Relaxed point defects in CuHg2BS4 (I-4)

Each is one defect in a periodic cell, named by the atoms that it adds and removes. Nearby atoms may have rearranged, and its site needn't be the most stable one. Unless it was free, the lattice is the bulk crystal's, which may come from another functional.

One Cu vacancy (B12Cu11Hg24S48, charge -1), relaxed in r2SCAN:
95
Lattice="-8.2426 -8.2426 -5.0941 -8.2426 8.2426 5.0941 -5.4951 5.4951 -10.1881" pbc="T T T"
Hg -13.753 -0.109 -12.829
S -11.916 -1.534 -11.554
S -15.489 1.521 -11.611
S -9.98 1.562 -11.551
Hg -8.155 2.832 -10.251
Hg -13.71 -2.751 -10.219
Cu -16.452 0.019 -10.187
Cu -10.951 0.015 -10.179
Hg -13.74 2.733 -10.224
S -14.936 -0.985 -8.805
S -9.423 -0.967 -8.789
S -12.52 0.977 -8.809
S -7.019 1.011 -8.794
S -14.937 4.508 -8.811
S -9.456 4.511 -8.784
S -20.44 4.635 -8.817
S -7.008 6.348 -8.814
S -17.993 6.472 -8.795
S -12.512 6.468 -8.804
Hg -16.48 2.733 -7.657
Hg -10.972 2.734 -7.66
Hg -5.468 2.859 -7.745
Hg -16.496 8.247 -7.652
Hg -10.982 -2.748 -7.635
B -13.728 -0.004 -7.647
B -8.218 0.016 -7.63
B -19.199 5.473 -7.626
B -13.73 5.492 -7.648
B -8.251 5.516 -7.619
Hg -10.969 8.256 -7.638
S -9.212 -4.275 -6.512
S -12.742 -1.209 -6.487
S -7.241 -1.196 -6.466
S -14.713 1.195 -6.489
S -9.211 1.211 -6.466
S -18.22 4.274 -6.466
S -12.75 4.276 -6.493
S -7.28 4.291 -6.454
S -14.698 6.715 -6.492
S -9.228 6.717 -6.46
S -12.74 9.762 -6.502
Cu -8.207 -2.777 -5.117
Hg -10.99 0.008 -5.06
Hg -5.44 0.006 -5.094
Cu -13.714 2.717 -5.12
Cu -8.234 2.756 -5.079
Hg -16.46 5.512 -5.097
Hg -10.998 5.487 -5.093
Cu -13.732 8.264 -5.091
Hg -10.889 -5.582 -5.047
Hg -11.062 11.06 -5.038
S -12.164 -3.75 -3.749
S -6.691 -3.755 -3.695
S -9.763 -1.785 -3.724
S -4.264 -1.763 -3.686
S -17.683 1.786 -3.73
S -12.22 1.75 -3.679
S -6.687 1.759 -3.711
S -15.241 3.735 -3.731
S -9.788 3.72 -3.697
S -4.267 3.716 -3.718
S -12.201 7.264 -3.708
S -9.79 9.231 -3.737
B -10.988 -2.758 -2.565
Hg -8.23 -0.015 -2.561
B -5.467 2.729 -2.555
B -16.449 2.759 -2.576
B -10.986 8.252 -2.558
B -5.481 -2.756 -2.545
Hg -2.638 -0.044 -2.451
B -11.001 2.738 -2.541
Hg -13.729 5.493 -2.525
Hg -8.231 5.486 -2.542
Hg -13.844 0.017 -2.442
S -11.987 -1.553 -1.412
S -6.458 -1.539 -1.385
S -15.62 1.525 -1.37
S -10.01 1.518 -1.396
S -4.474 1.526 -1.396
S -11.973 3.936 -1.362
S -6.455 3.935 -1.397
S -10.006 7.038 -1.399
S -11.977 9.471 -1.43
Hg -13.8 2.669 -0.065
Cu -10.99 -0.03 -0.018
Cu -5.476 0.016 0.002
Hg -8.236 2.723 -0.014
Cu -10.989 5.513 -0.002
Cu -5.474 5.474 -0.022
Hg -8.236 8.229 0.028
Cu -10.991 10.968 -0.029
S -9.454 4.494 1.363
S -7.017 6.434 1.358
B -8.251 5.47 2.521
S -9.082 6.712 3.715
